Relaxed structures from a DFT study of As on N's site next to B on Ga's site in GaN (P63mc)

They can include metastable forms and reference structures, such as a clean host or a free molecule. Learned potentials proposed many of the starting structures, and made any amorphous part.

A periodic cell (AsBGa149N149, charge +2), relaxed in r2SCAN:
300
Lattice="15.919 0 0 -7.9595 13.7863 0 0 0 15.5531" pbc="T T T"
Ga 0.006 1.816 0.001
Ga 3.198 1.821 0.001
Ga 6.376 1.844 -0.001
Ga 9.552 1.849 0.008
Ga 12.73 1.829 0.004
Ga -1.615 4.53 -0.001
Ga 1.612 4.491 0.007
Ga 7.954 4.602 0.002
Ga 11.138 4.595 -0.001
Ga -3.173 7.335 0.005
Ga 3.063 7.339 0.033
Ga 6.348 7.345 0.013
Ga 9.548 7.343 0.001
Ga 8.007 10.113 0.005
Ga -6.351 12.863 0
Ga -3.192 12.902 0.002
Ga 0.027 12.852 0.034
Ga 3.218 12.898 0.045
Ga 6.411 12.9 0.01
Ga 0.002 7.043 0.105
Ga -1.721 10.257 0.093
Ga 5.015 10.262 0.099
B 1.842 10.447 0.234
N 1.674 10.232 1.751
N 6.368 1.851 1.949
N 4.769 4.61 1.947
N -4.759 10.106 1.946
N 0.007 1.828 1.952
N 3.19 1.831 1.952
N 12.745 1.843 1.954
N 9.557 1.851 1.957
N -1.588 4.587 1.951
N 1.599 4.575 1.958
N 7.958 4.603 1.953
N 11.146 4.598 1.95
N 0.009 7.306 2.015
N -3.174 7.351 1.953
N 3.165 7.373 1.958
N 6.364 7.358 1.956
N 9.551 7.355 1.95
N -1.585 10.131 1.986
N 4.795 10.126 1.96
N 7.967 10.109 1.951
N -6.358 12.861 1.951
N -3.175 12.87 1.951
N 0.003 12.888 1.971
N 3.211 12.902 1.979
N 6.381 12.868 1.955
Ga 0.04 9.198 2.511
Ga 1.6 0.914 2.597
Ga 4.782 0.926 2.599
Ga 7.96 0.95 2.6
Ga 14.334 0.926 2.604
Ga 11.151 0.955 2.612
Ga 0.002 3.663 2.599
Ga 3.194 3.665 2.601
Ga 6.365 3.689 2.593
Ga 9.551 3.689 2.598
Ga 12.734 3.678 2.598
Ga -1.609 6.411 2.628
Ga 1.606 6.397 2.633
Ga 4.774 6.44 2.594
Ga 7.962 6.434 2.599
Ga 11.141 6.432 2.592
Ga -3.185 9.177 2.613
Ga 3.183 9.213 2.558
Ga 6.398 9.176 2.619
Ga 9.563 9.187 2.597
Ga -4.766 11.948 2.595
Ga 7.974 11.95 2.604
Ga -1.586 11.983 2.626
Ga 1.607 12.01 2.602
Ga 4.79 11.987 2.628
N 1.597 0.917 4.546
N 4.782 0.921 4.547
N 7.962 0.933 4.546
N 0.002 3.672 4.546
N 3.19 3.674 4.548
N 6.366 3.684 4.544
N 9.55 3.684 4.548
N 12.735 3.678 4.546
N 4.777 6.441 4.54
N 7.957 6.44 4.548
N 11.141 6.436 4.541
N -3.177 9.19 4.549
N 0.03 9.204 4.475
N 3.182 9.208 4.503
N 9.555 9.193 4.544
N -4.77 11.948 4.542
N 1.599 11.957 4.536
N 11.145 0.931 4.556
N 14.328 0.919 4.551
N -1.595 6.43 4.562
N 1.604 6.425 4.562
N 6.37 9.194 4.552
N 7.963 11.948 4.55
N -1.587 11.958 4.556
N 4.784 11.955 4.556
Ga 0.005 1.834 5.19
Ga 3.188 1.836 5.189
Ga 6.368 1.848 5.191
Ga 12.739 1.843 5.196
Ga 9.552 1.85 5.196
Ga -1.59 4.586 5.19
Ga 1.596 4.581 5.192
Ga 4.776 4.6 5.189
Ga 7.958 4.6 5.189
Ga 11.143 4.598 5.188
Ga -3.191 7.349 5.187
Ga 0.006 7.359 5.158
Ga 3.191 7.362 5.172
Ga 6.368 7.352 5.195
Ga 9.551 7.354 5.188
Ga -4.774 10.114 5.186
Ga -1.576 10.111 5.16
Ga 1.598 10.121 5.175
Ga 4.779 10.116 5.182
Ga 7.966 10.113 5.196
Ga -6.362 12.868 5.189
Ga -3.186 12.874 5.191
Ga 0.004 12.886 5.181
Ga 3.192 12.882 5.189
Ga 6.379 12.872 5.201
N 0.001 1.833 7.139
N 3.185 1.837 7.139
N 6.368 1.844 7.142
N 9.551 1.841 7.146
N 12.736 1.837 7.145
N -1.593 4.585 7.134
N 1.593 4.587 7.137
N 4.774 4.602 7.141
N 7.957 4.599 7.141
N 11.141 4.596 7.139
N -3.193 7.35 7.129
N 0 7.353 7.113
N 3.188 7.358 7.118
N 6.363 7.357 7.146
N 9.548 7.354 7.139
N -4.781 10.112 7.133
N -1.589 10.112 7.115
N 1.594 10.116 7.124
N 4.777 10.114 7.13
N 7.956 10.109 7.145
N -6.367 12.865 7.139
N -3.186 12.87 7.137
N 0.001 12.88 7.123
N 3.192 12.874 7.133
N 6.367 12.865 7.149
Ga -1.601 6.425 7.745
Ga 1.599 6.429 7.746
Ga -3.19 9.188 7.75
Ga -0.003 9.188 7.746
Ga 1.593 11.969 7.746
Ga 1.594 0.917 7.777
Ga 4.777 0.923 7.778
Ga 7.958 0.926 7.784
Ga 11.143 0.923 7.784
Ga 14.328 0.919 7.781
Ga -0.001 3.67 7.774
Ga 3.187 3.673 7.777
Ga 6.365 3.681 7.782
Ga 9.548 3.68 7.78
Ga 12.731 3.675 7.778
Ga 4.771 6.436 7.781
Ga 7.956 6.435 7.78
Ga 11.137 6.432 7.776
Ga 3.192 9.188 7.753
Ga 6.364 9.194 7.784
Ga 9.55 9.19 7.778
Ga -4.775 11.948 7.776
Ga 4.774 11.948 7.785
Ga 7.962 11.948 7.782
Ga -1.588 11.958 7.754
N 1.592 0.914 9.729
N 4.778 0.921 9.731
N 7.957 0.918 9.741
N 11.139 0.916 9.74
N 14.324 0.914 9.734
N -0.004 3.668 9.726
N 3.187 3.671 9.729
N 6.362 3.68 9.736
N 9.545 3.678 9.733
N 12.726 3.669 9.73
N -1.613 6.414 9.693
N 1.605 6.419 9.699
N 4.761 6.44 9.741
N 7.95 6.437 9.734
N 11.135 6.431 9.729
N -3.201 9.182 9.701
N -0.009 9.183 9.706
N 3.192 9.183 9.702
N 6.354 9.196 9.747
N 9.544 9.19 9.733
N -4.774 11.945 9.73
N 4.765 11.941 9.749
N 7.958 11.946 9.735
N -1.586 11.965 9.709
N 1.591 11.979 9.689
Ga 1.607 10.14 10.245
Ga -3.189 7.346 10.349
Ga -0.008 7.305 10.278
Ga -1.625 10.125 10.287
Ga 0 1.831 10.364
Ga 3.184 1.834 10.364
Ga 6.366 1.842 10.372
Ga 9.548 1.842 10.371
Ga 12.732 1.834 10.368
Ga -1.599 4.582 10.356
Ga 1.591 4.581 10.353
Ga 4.77 4.598 10.372
Ga 7.954 4.597 10.37
Ga 11.138 4.593 10.367
Ga 9.545 7.35 10.367
Ga 3.168 7.357 10.367
Ga 6.359 7.351 10.371
Ga -4.782 10.107 10.359
Ga 4.759 10.104 10.381
Ga 7.955 10.11 10.368
Ga -6.366 12.865 10.366
Ga -3.184 12.871 10.358
Ga 0.007 12.868 10.373
Ga 3.174 12.87 10.378
Ga 6.367 12.864 10.367
N -0.014 7.291 12.22
N -1.629 10.128 12.242
N 1.598 10.164 12.167
N 0 1.822 12.319
N 3.186 1.83 12.318
N 6.372 1.841 12.329
N 9.549 1.839 12.328
N 12.729 1.826 12.323
N -1.598 4.577 12.313
N 1.588 4.574 12.308
N 4.764 4.613 12.332
N 7.953 4.6 12.324
N 11.139 4.594 12.322
N -3.184 7.348 12.313
N 9.543 7.349 12.323
N 6.349 7.354 12.331
N -4.777 10.103 12.32
N 7.945 10.105 12.328
N -6.365 12.858 12.322
N -3.178 12.866 12.316
N 6.363 12.856 12.326
N 3.141 7.383 12.355
N 4.724 10.095 12.379
N 0.023 12.852 12.355
N 3.166 12.857 12.354
Ga -0.004 9.182 12.576
Ga -0.005 3.658 12.95
Ga -1.598 6.413 12.933
Ga 1.563 6.4 12.943
Ga -3.179 9.185 12.93
Ga 3.072 9.23 12.934
Ga 6.351 9.187 12.946
Ga 9.548 9.185 12.946
Ga -1.59 11.948 12.94
Ga 1.596 0.912 12.956
Ga 4.779 0.92 12.952
Ga 7.963 0.92 12.967
Ga 11.136 0.921 12.961
Ga 14.325 0.915 12.952
Ga 3.183 3.665 12.952
Ga 6.361 3.685 12.96
Ga 9.545 3.68 12.959
Ga 12.726 3.666 12.951
Ga 7.949 6.434 12.959
Ga 11.139 6.431 12.954
Ga 4.747 6.453 12.965
Ga -4.77 11.945 12.95
Ga 1.598 11.91 12.997
Ga 7.963 11.945 12.955
Ga 4.772 11.954 12.951
N 1.601 0.906 14.912
N 4.789 0.925 14.906
N 7.98 0.894 14.924
N 11.134 0.907 14.918
N 14.323 0.917 14.909
N -0.008 3.641 14.909
N 3.208 3.642 14.905
N 6.358 3.694 14.916
N 9.544 3.681 14.914
N 12.712 3.652 14.906
N 1.603 6.292 14.904
N -1.617 6.368 14.901
N 7.94 6.445 14.916
N 11.146 6.439 14.912
N 4.709 6.507 14.926
N -3.13 9.188 14.903
As 0.388 9.169 14.854
N 6.365 9.189 14.911
N 9.568 9.183 14.906
N -4.757 11.941 14.91
N 7.969 11.942 14.914
N -1.584 11.993 14.904
N 4.785 11.968 14.917
N 2.473 9.281 14.972
N 1.67 11.797 15.07
Ga 4.759 4.613 15.55
Ga -4.77 10.109 15.551

A periodic cell (AsBGa149N149, charge +1, net moment 1 μB), relaxed in r2SCAN:
300
Lattice="15.919 0 0 -7.9595 13.7863 0 0 0 15.5531" pbc="T T T"
Ga 0.001 1.833 0.001
Ga 3.186 1.84 0.002
Ga 9.549 1.831 0.005
Ga 12.73 1.823 0.002
Ga -1.611 4.55 0.002
Ga 1.62 4.54 0.006
Ga 7.957 4.595 0.001
Ga 11.135 4.592 -0.001
Ga 9.543 7.349 0
Ga -3.185 7.353 0.006
Ga 3.134 7.402 0.02
Ga 6.359 7.356 0.005
Ga -4.826 10.118 0.002
Ga 4.794 10.149 0.021
Ga 7.943 10.114 0.002
Ga 0.018 12.802 0.02
Ga -6.372 12.872 0.001
Ga -3.218 12.921 0.006
Ga 3.226 12.865 0.021
Ga 6.388 12.88 0.005
Ga 0.022 7.107 0.096
Ga -1.794 10.254 0.096
B 1.929 10.306 0.141
N 1.69 10.168 1.7
N 0.001 1.838 1.953
N 3.184 1.839 1.955
N 6.37 1.838 1.95
N 9.554 1.839 1.954
N 12.737 1.837 1.952
N -1.595 4.589 1.954
N 1.598 4.584 1.958
N 4.776 4.6 1.95
N 7.96 4.597 1.954
N 11.142 4.595 1.952
N 0.007 7.304 2.017
N -3.182 7.355 1.957
N 3.179 7.358 1.96
N 6.369 7.356 1.954
N 9.549 7.354 1.952
N -4.783 10.112 1.954
N -1.631 10.142 2.017
N 4.797 10.122 1.958
N 7.959 10.113 1.952
N -6.368 12.87 1.953
N -3.192 12.88 1.958
N 0.001 12.862 1.96
N 3.204 12.881 1.958
N 6.376 12.873 1.955
Ga 0.015 9.201 2.492
Ga 1.593 0.921 2.596
Ga 4.775 0.93 2.6
Ga 7.962 0.926 2.591
Ga 11.146 0.933 2.601
Ga 14.33 0.923 2.598
Ga 0.001 3.672 2.597
Ga 3.191 3.672 2.6
Ga 6.369 3.678 2.591
Ga 9.55 3.679 2.595
Ga 12.73 3.673 2.596
Ga -1.612 6.417 2.623
Ga 1.613 6.408 2.627
Ga 4.782 6.434 2.591
Ga 7.96 6.432 2.595
Ga 11.138 6.431 2.592
Ga -3.209 9.183 2.623
Ga 3.201 9.198 2.559
Ga 6.38 9.187 2.601
Ga 9.546 9.189 2.596
Ga -4.78 11.953 2.597
Ga -1.604 11.981 2.627
Ga 1.606 11.961 2.559
Ga 4.793 11.959 2.604
Ga 7.964 11.95 2.598
N 1.593 0.921 4.547
N 4.777 0.924 4.549
N 7.962 0.923 4.541
N 11.142 0.922 4.547
N 14.327 0.921 4.549
N 0.001 3.676 4.547
N 3.188 3.677 4.549
N 6.367 3.677 4.545
N 9.55 3.677 4.547
N 12.733 3.675 4.546
N 4.779 6.435 4.541
N 7.958 6.434 4.547
N 11.139 6.432 4.543
N 0.022 9.204 4.467
N 3.179 9.2 4.509
N 6.369 9.19 4.547
N 9.548 9.191 4.546
N 1.597 11.941 4.509
N 7.96 11.949 4.549
N -4.776 11.95 4.547
N 4.782 11.952 4.546
N -1.599 6.431 4.562
N 1.603 6.426 4.562
N -3.19 9.187 4.562
N -1.593 11.962 4.562
Ga 0.001 1.838 5.188
Ga 3.185 1.84 5.19
Ga 6.37 1.841 5.188
Ga 9.551 1.841 5.189
Ga 12.735 1.838 5.19
Ga -1.592 4.588 5.19
Ga 1.594 4.587 5.193
Ga 4.778 4.597 5.188
Ga 7.958 4.596 5.187
Ga 11.141 4.595 5.187
Ga -3.194 7.348 5.191
Ga 0.005 7.362 5.155
Ga 3.192 7.357 5.172
Ga 6.369 7.352 5.189
Ga 9.549 7.352 5.187
Ga -4.783 10.114 5.19
Ga -1.582 10.111 5.155
Ga 1.594 10.112 5.168
Ga 4.778 10.114 5.173
Ga 7.959 10.111 5.19
Ga -6.368 12.87 5.188
Ga -3.191 12.875 5.193
Ga 0.008 12.874 5.172
Ga 3.187 12.869 5.173
Ga 6.372 12.871 5.192
N 0 1.838 7.139
N 3.184 1.839 7.141
N 6.37 1.839 7.141
N 9.551 1.837 7.142
N 12.734 1.837 7.141
N -1.593 4.588 7.137
N 1.593 4.591 7.14
N 4.777 4.599 7.141
N 7.958 4.596 7.14
N 11.141 4.594 7.139
N -3.192 7.349 7.134
N 0.001 7.356 7.114
N 3.191 7.355 7.12
N 6.365 7.354 7.142
N 9.549 7.353 7.139
N -4.783 10.114 7.137
N -1.59 10.11 7.114
N 1.594 10.112 7.119
N 4.778 10.114 7.123
N 7.957 10.111 7.141
N -6.369 12.869 7.139
N -3.188 12.871 7.14
N 0.005 12.873 7.12
N 3.187 12.869 7.123
N 6.366 12.867 7.143
Ga 1.592 0.92 7.778
Ga 4.776 0.923 7.78
Ga 7.96 0.918 7.782
Ga 11.143 0.917 7.778
Ga 14.327 0.92 7.779
Ga 0 3.674 7.778
Ga 3.186 3.676 7.78
Ga 6.367 3.677 7.781
Ga 9.549 3.676 7.779
Ga 12.732 3.675 7.779
Ga -1.597 6.43 7.752
Ga 1.6 6.435 7.753
Ga 4.774 6.436 7.782
Ga 7.957 6.433 7.779
Ga 11.138 6.431 7.779
Ga -3.19 9.19 7.752
Ga -0.002 9.191 7.752
Ga 3.194 9.188 7.752
Ga 6.365 9.192 7.778
Ga 9.547 9.19 7.779
Ga 4.774 11.948 7.776
Ga 7.959 11.949 7.779
Ga -4.778 11.95 7.778
Ga -1.588 11.956 7.753
Ga 1.594 11.959 7.752
N 1.591 0.92 9.73
N 4.776 0.923 9.732
N 7.959 0.911 9.74
N 11.142 0.914 9.735
N 14.326 0.919 9.731
N -0.001 3.677 9.729
N 3.187 3.676 9.732
N 6.365 3.676 9.736
N 9.548 3.674 9.733
N 12.73 3.672 9.731
N -1.606 6.423 9.702
N 1.608 6.43 9.708
N 4.768 6.439 9.74
N 7.955 6.434 9.733
N 11.138 6.431 9.732
N -3.201 9.185 9.702
N -0.003 9.19 9.711
N 3.2 9.185 9.698
N 6.361 9.194 9.735
N 9.544 9.19 9.731
N -4.777 11.949 9.729
N 4.77 11.946 9.736
N 7.958 11.949 9.731
N -1.588 11.965 9.708
N 1.594 11.967 9.698
Ga -0.002 7.321 10.298
Ga -1.621 10.125 10.298
Ga 1.62 10.127 10.276
Ga 0 1.838 10.367
Ga 3.183 1.839 10.367
Ga 6.369 1.837 10.373
Ga 9.55 1.836 10.371
Ga 12.733 1.835 10.368
Ga -1.596 4.59 10.362
Ga 1.594 4.593 10.361
Ga 4.775 4.599 10.373
Ga 7.957 4.595 10.371
Ga 11.139 4.593 10.369
Ga -3.187 7.352 10.356
Ga 3.18 7.366 10.378
Ga 6.364 7.353 10.371
Ga 9.547 7.352 10.369
Ga -4.783 10.11 10.362
Ga 4.77 10.108 10.377
Ga 7.955 10.111 10.368
Ga -6.369 12.869 10.367
Ga -3.185 12.871 10.361
Ga 0.008 12.859 10.378
Ga 3.179 12.865 10.376
Ga 6.367 12.868 10.365
N -0.005 7.309 12.243
N -1.633 10.128 12.243
N 1.629 10.132 12.202
N -0.001 1.837 12.321
N 3.183 1.839 12.319
N 6.376 1.832 12.33
N 9.549 1.833 12.326
N 12.729 1.83 12.323
N -1.597 4.588 12.318
N 1.593 4.594 12.316
N 4.774 4.607 12.33
N 7.957 4.595 12.324
N 11.139 4.594 12.324
N -3.184 7.354 12.318
N 6.361 7.355 12.326
N 9.547 7.351 12.324
N -4.785 10.11 12.318
N 4.757 10.108 12.346
N 7.949 10.11 12.323
N -6.369 12.868 12.321
N -3.185 12.87 12.316
N 3.172 12.853 12.345
N 6.368 12.868 12.32
N 3.168 7.39 12.357
N 0.023 12.836 12.357
Ga 0.007 9.195 12.644
Ga -1.593 6.428 12.944
Ga -3.19 9.194 12.944
Ga 1.593 0.92 12.959
Ga 4.775 0.922 12.956
Ga 7.966 0.903 12.969
Ga 11.138 0.913 12.958
Ga 14.327 0.92 12.957
Ga 0 3.675 12.955
Ga 3.185 3.675 12.956
Ga 6.367 3.677 12.962
Ga 9.547 3.673 12.96
Ga 12.729 3.67 12.954
Ga 1.583 6.428 12.955
Ga 4.764 6.448 12.969
Ga 7.954 6.433 12.96
Ga 11.14 6.433 12.959
Ga 3.14 9.237 12.993
Ga 6.358 9.19 12.958
Ga 9.542 9.19 12.954
Ga -1.602 11.945 12.955
Ga 1.609 11.889 12.993
Ga 7.96 11.949 12.957
Ga -4.778 11.95 12.955
Ga 4.784 11.954 12.96
N 1.593 0.921 14.914
N 4.772 0.945 14.907
N 7.982 0.866 14.925
N 11.131 0.894 14.914
N 14.326 0.921 14.912
N 0.001 3.669 14.914
N 3.203 3.662 14.907
N 6.367 3.677 14.917
N 9.546 3.667 14.915
N 12.717 3.655 14.909
N -1.612 6.391 14.909
N 1.631 6.358 14.912
N 7.948 6.435 14.915
N 11.142 6.434 14.915
N 4.74 6.482 14.925
N -3.231 9.196 14.909
N 6.339 9.194 14.914
N 9.523 9.187 14.909
As 0.162 9.285 14.934
N 7.96 11.948 14.912
N -4.782 11.954 14.914
N -1.638 12.021 14.912
N 4.798 11.962 14.915
N 3.026 9.379 15.033
N 1.675 11.72 15.033
Ga 6.378 1.827 15.551
Ga 4.771 4.612 15.551

A periodic cell (AsBGa149N149), relaxed in r2SCAN:
300
Lattice="15.919 0 0 -7.9595 13.7863 0 0 0 15.5531" pbc="T T T"
Ga 0.003 1.835 0.001
Ga 3.188 1.841 0.002
Ga 9.552 1.824 0.003
Ga 12.728 1.82 0.002
Ga -1.615 4.55 0.001
Ga 1.617 4.552 0.004
Ga 7.956 4.594 0.001
Ga 11.135 4.589 -0.001
Ga 9.541 7.35 -0.001
Ga -3.186 7.352 0.001
Ga 3.129 7.423 0.012
Ga 6.355 7.361 0.003
Ga -4.826 10.113 0.001
Ga 4.778 10.146 0.018
Ga 7.94 10.114 0.002
Ga 0.033 12.786 0.012
Ga -6.369 12.872 0.001
Ga -3.209 12.912 0.004
Ga 3.216 12.852 0.018
Ga 6.388 12.879 0.005
Ga 0.003 7.135 0.078
Ga -1.78 10.222 0.078
B 1.837 10.252 0.095
N 1.682 10.163 1.735
N 0.005 1.84 1.955
N 3.187 1.84 1.956
N 6.373 1.837 1.951
N 9.556 1.839 1.955
N 12.741 1.84 1.955
N -1.595 4.588 1.956
N 1.6 4.586 1.958
N 4.777 4.601 1.951
N 7.961 4.596 1.955
N 11.142 4.594 1.953
N 0.003 7.304 2.013
N -3.184 7.353 1.956
N 3.18 7.364 1.958
N 6.37 7.357 1.955
N 9.549 7.353 1.953
N -4.784 10.112 1.956
N -1.633 10.138 2.013
N 4.806 10.126 1.965
N 7.963 10.115 1.955
N -6.364 12.871 1.955
N -3.189 12.88 1.958
N 0.007 12.858 1.958
N 3.212 12.886 1.965
N 6.384 12.877 1.958
Ga 0.036 9.212 2.477
Ga 1.596 0.922 2.595
Ga 4.778 0.927 2.598
Ga 7.966 0.917 2.586
Ga 11.15 0.928 2.599
Ga 14.333 0.925 2.597
Ga 0.003 3.676 2.595
Ga 3.192 3.675 2.598
Ga 6.369 3.677 2.59
Ga 9.55 3.676 2.594
Ga 12.733 3.673 2.595
Ga -1.607 6.421 2.618
Ga 1.61 6.417 2.616
Ga 4.777 6.441 2.586
Ga 7.958 6.434 2.594
Ga 11.139 6.431 2.589
Ga -3.203 9.185 2.618
Ga 3.196 9.216 2.551
Ga 6.379 9.193 2.599
Ga 9.547 9.191 2.595
Ga 1.62 11.947 2.551
Ga -4.775 11.951 2.595
Ga -1.597 11.973 2.616
Ga 4.796 11.96 2.601
Ga 7.967 11.951 2.597
N 1.595 0.921 4.548
N 4.778 0.924 4.549
N 7.963 0.923 4.54
N 11.145 0.924 4.55
N 0.002 3.677 4.547
N 3.189 3.677 4.549
N 6.368 3.677 4.545
N 9.551 3.676 4.547
N 12.734 3.676 4.548
N 4.78 6.436 4.54
N 7.959 6.433 4.547
N 11.138 6.431 4.543
N 0.022 9.204 4.468
N 3.184 9.201 4.512
N 6.372 9.19 4.55
N 9.55 9.191 4.548
N 1.6 11.944 4.512
N -4.774 11.95 4.547
N 4.786 11.954 4.549
N 14.33 0.922 4.55
N -1.599 6.431 4.56
N 1.604 6.428 4.557
N -3.19 9.187 4.56
N 7.963 11.949 4.55
N -1.591 11.962 4.557
Ga 0.006 7.366 5.149
Ga -1.578 10.109 5.149
Ga 0.003 1.84 5.187
Ga 3.187 1.84 5.188
Ga 6.372 1.839 5.186
Ga 9.552 1.839 5.188
Ga 12.737 1.839 5.19
Ga -1.591 4.59 5.187
Ga 1.596 4.591 5.189
Ga 4.779 4.6 5.186
Ga 7.959 4.596 5.186
Ga 11.142 4.595 5.186
Ga -3.193 7.348 5.188
Ga 3.192 7.362 5.168
Ga 6.369 7.353 5.188
Ga 9.55 7.352 5.186
Ga -4.78 10.114 5.187
Ga 1.596 10.113 5.162
Ga 4.778 10.114 5.172
Ga 7.96 10.111 5.19
Ga -6.365 12.87 5.187
Ga -3.186 12.873 5.189
Ga 0.011 12.871 5.168
Ga 3.188 12.868 5.172
Ga 6.373 12.871 5.192
N 0.001 1.838 7.14
N 3.186 1.84 7.141
N 6.371 1.839 7.141
N 9.551 1.837 7.142
N 12.735 1.837 7.142
N -1.593 4.588 7.136
N 1.594 4.592 7.138
N 4.778 4.599 7.141
N 7.959 4.595 7.14
N 11.141 4.594 7.139
N -3.192 7.348 7.132
N 0.001 7.355 7.111
N 3.191 7.355 7.119
N 6.366 7.354 7.142
N 9.549 7.352 7.139
N -4.783 10.114 7.136
N -1.59 10.11 7.111
N 1.595 10.112 7.117
N 4.78 10.114 7.125
N 7.958 10.111 7.142
N -6.368 12.869 7.14
N -3.186 12.871 7.138
N 0.006 12.873 7.119
N 3.189 12.869 7.125
N 6.368 12.868 7.144
Ga 1.593 0.92 7.778
Ga 4.778 0.922 7.779
Ga 7.961 0.916 7.782
Ga 11.143 0.916 7.779
Ga 14.328 0.92 7.78
Ga 0.001 3.676 7.777
Ga 3.187 3.678 7.779
Ga 6.368 3.677 7.781
Ga 9.55 3.675 7.78
Ga 12.733 3.675 7.779
Ga -1.596 6.431 7.751
Ga 1.6 6.437 7.752
Ga 4.773 6.437 7.782
Ga 7.957 6.434 7.78
Ga 11.139 6.431 7.779
Ga -3.188 9.19 7.751
Ga 0 9.191 7.75
Ga 3.193 9.189 7.753
Ga 6.364 9.193 7.779
Ga 9.548 9.19 7.779
Ga -4.776 11.95 7.777
Ga 4.774 11.948 7.777
Ga 7.961 11.949 7.78
Ga -1.586 11.954 7.752
Ga 1.595 11.957 7.753
N 1.592 0.92 9.73
N 4.777 0.922 9.731
N 7.96 0.91 9.739
N 11.142 0.913 9.735
N 14.327 0.919 9.732
N 0 3.677 9.729
N 3.187 3.677 9.731
N 6.365 3.675 9.736
N 9.548 3.673 9.733
N 12.73 3.671 9.731
N -1.607 6.422 9.7
N 1.607 6.43 9.705
N 4.768 6.439 9.739
N 7.954 6.433 9.733
N 11.137 6.431 9.732
N -3.201 9.184 9.7
N -0.003 9.19 9.706
N 3.199 9.185 9.698
N 6.361 9.194 9.735
N 9.544 9.189 9.731
N -4.776 11.948 9.729
N 4.771 11.946 9.736
N 7.959 11.949 9.732
N -1.587 11.964 9.705
N 1.594 11.965 9.698
Ga -0.003 7.324 10.303
Ga -1.619 10.122 10.303
Ga 1.616 10.125 10.29
Ga 0 1.838 10.369
Ga 3.184 1.839 10.368
Ga 6.37 1.836 10.375
Ga 9.55 1.834 10.373
Ga 12.733 1.834 10.37
Ga -1.596 4.591 10.363
Ga 1.594 4.596 10.363
Ga 4.775 4.6 10.375
Ga 7.957 4.595 10.372
Ga 11.14 4.593 10.371
Ga -3.186 7.352 10.358
Ga 3.178 7.367 10.381
Ga 6.363 7.355 10.373
Ga 9.547 7.351 10.371
Ga -4.782 10.109 10.363
Ga 4.768 10.108 10.382
Ga 7.954 10.111 10.37
Ga -6.368 12.868 10.369
Ga -3.183 12.869 10.363
Ga 0.009 12.855 10.381
Ga 3.178 12.862 10.382
Ga 6.366 12.867 10.368
N -0.009 7.306 12.239
N -1.637 10.126 12.239
N 1.624 10.129 12.209
N 0.001 1.837 12.322
N 3.185 1.839 12.319
N 6.376 1.832 12.33
N 9.549 1.831 12.327
N 12.73 1.829 12.323
N -1.598 4.586 12.317
N 1.593 4.594 12.315
N 4.774 4.606 12.33
N 7.957 4.594 12.325
N 11.138 4.592 12.324
N -3.186 7.352 12.317
N 6.36 7.355 12.327
N 9.546 7.351 12.324
N -4.788 10.11 12.317
N 4.756 10.108 12.344
N 7.948 10.111 12.323
N -6.368 12.869 12.322
N -3.185 12.869 12.315
N 3.172 12.852 12.344
N 6.369 12.868 12.32
N 3.167 7.388 12.353
N 0.022 12.836 12.353
Ga -0.002 9.19 12.682
Ga -1.593 6.427 12.949
Ga -3.19 9.194 12.949
Ga 1.594 0.92 12.961
Ga 4.776 0.92 12.958
Ga 7.966 0.898 12.971
Ga 11.139 0.908 12.965
Ga 14.328 0.919 12.961
Ga 0 3.676 12.958
Ga 3.184 3.677 12.958
Ga 6.366 3.676 12.965
Ga 9.547 3.671 12.963
Ga 12.729 3.668 12.958
Ga 1.579 6.433 12.958
Ga 7.952 6.433 12.963
Ga 11.14 6.432 12.961
Ga 4.76 6.45 12.971
Ga 3.138 9.236 13.013
Ga 6.355 9.193 12.965
Ga 9.54 9.19 12.958
Ga -4.776 11.949 12.958
Ga -1.599 11.938 12.958
Ga 1.608 11.886 13.013
Ga 7.96 11.949 12.961
Ga 4.782 11.952 12.969
N 1.596 0.922 14.915
N 4.773 0.942 14.909
N 7.981 0.865 14.926
N 11.137 0.896 14.917
N 14.331 0.924 14.914
N 0.001 3.669 14.914
N 3.202 3.663 14.909
N 6.366 3.676 14.918
N 9.544 3.665 14.916
N 12.715 3.65 14.911
N -1.623 6.377 14.909
N 1.625 6.363 14.912
N 7.946 6.433 14.916
N 11.136 6.43 14.916
N 4.739 6.48 14.926
N -3.249 9.193 14.909
N 6.344 9.197 14.917
N 9.518 9.187 14.911
N 7.965 11.95 14.914
N -4.782 11.954 14.914
N -1.637 12.013 14.912
N 4.811 11.969 14.918
As 0.19 9.301 14.952
N 3.067 9.373 15.03
N 1.691 11.757 15.03
Ga 6.382 1.823 15.55
Ga 4.769 4.616 15.55
